Relaxed structures: I4/mcm CoSn2(101) on P63mc AlN(10-10)

3 cells of CoSn2(101) on 5 of AlN(10-10), with [10-1] along [2-423]; the film is strained by +2.9% and −4.3% in the plane and +1.8% along its normal. The learned potential PET-MAD placed the film on the substrate, for up to three pairs of terminations. DFT then relaxed up to 6 Å on each side of the interface, with the rest of the substrate held and the rest of the film rigid, and the same atoms of each slab alone.

The interface (70 Al, 18 Co, 70 N and 36 Sn atoms), relaxed in r2SCAN+rVV10:
194
Lattice="-6.2031 4.9718 0 -3.1016 -9.9436 0 0 0 43.2" pbc="T T F"
N -6.205 -6.856 6.521
N -3.103 -6.856 6.521
N -6.205 -1.884 6.521
N -3.103 -1.884 6.521
N -6.205 3.088 6.521
Al -6.206 -5.106 6.717
Al -3.104 -5.106 6.717
Al -6.206 -0.134 6.717
Al -3.104 -0.134 6.717
Al -6.206 4.838 6.717
Al -4.653 -7.439 7.287
N -7.757 -4.367 7.35
N -4.655 -4.367 7.35
N -1.553 -4.367 7.35
Al -7.755 -2.468 7.287
Al -4.653 -2.468 7.287
Al -1.552 -2.468 7.287
N -4.655 0.605 7.35
N -1.553 0.605 7.35
Al -4.653 2.504 7.287
N -4.654 -6.879 9.16
Al -7.755 -4.994 9.196
Al -4.654 -4.994 9.196
N -7.755 -1.907 9.16
N -4.654 -1.907 9.16
N -1.552 -1.907 9.16
Al -7.755 -0.022 9.196
Al -4.654 -0.022 9.196
Al -1.552 -0.023 9.196
N -4.654 3.065 9.16
N -3.103 -9.357 10.046
Al -6.204 -7.454 10.043
Al -3.103 -7.454 10.043
N -6.205 -4.386 10.046
N -3.103 -4.386 10.046
Al -6.204 -2.482 10.043
Al -3.103 -2.482 10.043
N -6.205 0.586 10.046
N -3.103 0.586 10.046
Al -6.204 2.49 10.043
N -6.203 -6.878 11.841
N -3.102 -6.878 11.841
Al -6.203 -4.98 11.841
Al -3.102 -4.98 11.841
N -6.203 -1.906 11.841
N -3.102 -1.906 11.841
Al -6.203 -0.008 11.841
Al -3.102 -0.008 11.841
N -6.203 3.066 11.841
Al -6.203 4.963 11.841
Al -4.652 -7.466 12.736
N -7.754 -4.392 12.736
N -4.652 -4.392 12.736
N -1.551 -4.392 12.736
Al -7.754 -2.494 12.736
Al -4.652 -2.494 12.736
Al -1.551 -2.494 12.736
N -4.652 0.58 12.736
N -1.551 0.58 12.736
Al -4.652 2.478 12.736
N -4.652 -6.878 14.527
Al -7.754 -4.98 14.527
Al -4.652 -4.98 14.527
N -7.754 -1.906 14.527
N -4.652 -1.906 14.527
N -1.551 -1.906 14.527
Al -7.754 -0.008 14.527
Al -4.652 -0.008 14.527
Al -1.551 -0.008 14.527
N -4.652 3.066 14.527
N -3.102 -9.364 15.422
Al -3.102 -7.466 15.422
N -6.203 -4.392 15.422
N -3.102 -4.392 15.422
Al -6.203 -2.494 15.422
Al -3.102 -2.494 15.422
N -6.203 0.58 15.422
N -3.102 0.58 15.422
Al -6.203 2.478 15.422
Al -3.102 2.478 15.422
N -6.203 -6.878 17.213
N -3.102 -6.878 17.213
Al -6.203 -4.98 17.213
Al -3.102 -4.98 17.213
N -6.203 -1.906 17.213
N -3.102 -1.906 17.213
Al -6.203 -0.008 17.213
Al -3.102 -0.008 17.213
N -6.203 3.066 17.213
Al -6.203 4.963 17.213
Al -4.652 -7.466 18.108
N -7.754 -4.392 18.108
N -4.652 -4.392 18.108
N -1.551 -4.392 18.108
Al -7.754 -2.494 18.108
Al -4.652 -2.494 18.108
Al -1.551 -2.494 18.108
N -4.652 0.58 18.108
N -1.551 0.58 18.108
Al -4.652 2.478 18.108
N -4.639 -6.881 19.903
Al -7.765 -4.98 19.897
Al -4.64 -4.982 19.897
Al -1.558 -4.977 19.911
N -7.768 -1.902 19.899
N -4.648 -1.907 19.901
N -1.54 -1.906 19.898
Al -4.651 -0.006 19.905
Al -1.535 -0.008 19.913
N -4.659 3.065 19.9
N -6.203 -4.381 20.739
N -3.09 -9.366 20.839
Al -3.094 -7.467 20.828
N -3.106 -4.402 20.832
Al -6.217 -2.489 20.773
Al -3.085 -2.505 20.781
N -6.21 0.585 20.782
N -3.088 0.572 20.783
Al -6.207 2.477 20.815
Al -3.099 2.456 20.756
N -6.208 -6.862 22.531
Al -6.208 -4.977 22.499
N -6.228 -1.887 22.562
N -3.074 -1.905 22.564
Al -6.184 0.001 22.586
Al -3.112 -0.014 22.599
N -6.199 3.071 22.634
N -3.102 -6.872 22.652
Al -9.258 -4.981 22.671
Al -3.123 -4.97 22.673
Al -4.655 -2.514 23.323
Al -4.71 -7.473 23.432
N -4.646 0.561 23.41
Al -4.609 2.379 23.409
N -7.672 -4.389 23.48
N -4.728 -4.351 23.46
N -1.533 -4.364 23.468
Al -1.569 -2.479 23.547
N -1.548 0.609 23.468
Al -7.719 -2.512 23.563
Sn -6.233 -4.534 25.349
Sn -7.273 0.359 25.607
Sn -1.824 0.371 25.659
Sn -3.461 -6.739 25.914
Sn -4.527 -1.572 25.858
Sn -5.538 3.133 25.909
Co -5.993 -7.064 25.993
Co -7.162 -2.157 26.084
Co -1.888 -2.158 26.108
Sn -8.505 -3.965 27.583
Sn -3.343 -3.885 27.613
Sn -4.258 1.058 27.612
Co -7.598 -6.314 28.219
Co -2.445 -6.271 28.244
Co -3.458 -1.299 28.206
Sn -5.036 -6.795 28.419
Sn -6.059 -1.891 28.417
Sn -0.888 -1.873 28.471
Sn -6.243 -4.481 29.785
Sn -7.265 0.473 29.783
Sn -2.097 0.502 29.778
Co -8.857 -5.151 30.143
Co -3.672 -5.138 30.166
Co -4.727 -0.203 30.155
Sn -2.562 -7.523 30.491
Sn -3.589 -2.545 30.497
Sn -4.63 2.41 30.499
Sn -5.17 -6.779 31.896
Sn -6.204 -1.808 31.896
Sn -1.034 -1.808 31.896
Co -3.998 -9.126 32.199
Co -5.032 -4.154 32.199
Co -6.066 0.817 32.199
Sn -7.65 -4.806 32.594
Sn -2.481 -4.806 32.594
Sn -3.515 0.166 32.594
Sn -2.705 -7.422 33.928
Sn -3.738 -2.45 33.928
Sn -4.772 2.522 33.928
Co -5.285 -8.052 34.217
Co -6.318 -3.08 34.217
Co -1.149 -3.08 34.217
Sn -5.174 -5.349 34.709
Sn -6.208 -0.377 34.709
Sn -1.039 -0.377 34.709
Co -7.732 -2.097 36.146
Co -2.563 -2.097 36.146
Co -3.597 2.875 36.146
Sn -7.649 -4.638 36.261
Sn -2.48 -4.638 36.261
Sn -3.514 0.334 36.261
Sn -4.113 -7.359 36.703
Sn -5.147 -2.387 36.703
Sn -6.18 2.585 36.703

The strained slab of I4/mcm CoSn2(101) alone (18 Co and 36 Sn atoms), relaxed in r2SCAN+rVV10:
54
Lattice="-6.2031 4.9718 0 -3.1016 -9.9436 0 0 0 25.6" pbc="T T F"
Sn -3.565 -6.978 7.272
Sn -4.599 -2.006 7.273
Sn -5.633 2.966 7.273
Sn -6.212 -4.762 7.743
Sn -7.246 0.21 7.744
Sn -2.077 0.21 7.744
Co -6.152 -7.307 7.827
Co -7.185 -2.336 7.826
Co -2.016 -2.335 7.826
Sn -8.695 -4.013 9.259
Sn -3.526 -4.013 9.258
Sn -4.56 0.958 9.258
Co -7.565 -6.287 9.757
Co -2.395 -6.287 9.757
Co -3.429 -1.315 9.757
Sn -4.975 -6.91 10.045
Sn -6.008 -1.939 10.045
Sn -0.839 -1.938 10.045
Sn -6.239 -4.547 11.397
Sn -7.273 0.425 11.397
Sn -2.104 0.425 11.397
Co -8.845 -5.211 11.775
Co -3.676 -5.211 11.774
Co -4.709 -0.24 11.775
Sn -2.524 -7.559 12.083
Sn -3.558 -2.588 12.083
Sn -4.592 2.384 12.083
Sn -5.139 -6.82 13.501
Sn -6.173 -1.848 13.501
Sn -1.004 -1.848 13.501
Co -3.968 -9.167 13.805
Co -5.002 -4.195 13.805
Co -6.036 0.777 13.805
Sn -7.62 -4.847 14.2
Sn -2.451 -4.847 14.2
Sn -3.484 0.125 14.2
Sn -2.674 -7.462 15.533
Sn -3.708 -2.491 15.533
Sn -4.742 2.481 15.533
Co -5.254 -8.093 15.822
Co -6.288 -3.121 15.822
Co -1.119 -3.121 15.822
Sn -5.143 -5.39 16.314
Sn -6.177 -0.418 16.314
Sn -1.008 -0.418 16.314
Co -7.702 -2.137 17.752
Co -2.533 -2.137 17.752
Co -3.566 2.834 17.752
Sn -7.619 -4.679 17.867
Sn -2.449 -4.679 17.867
Sn -3.483 0.293 17.867
Sn -4.082 -7.4 18.308
Sn -5.116 -2.428 18.308
Sn -6.15 2.544 18.308
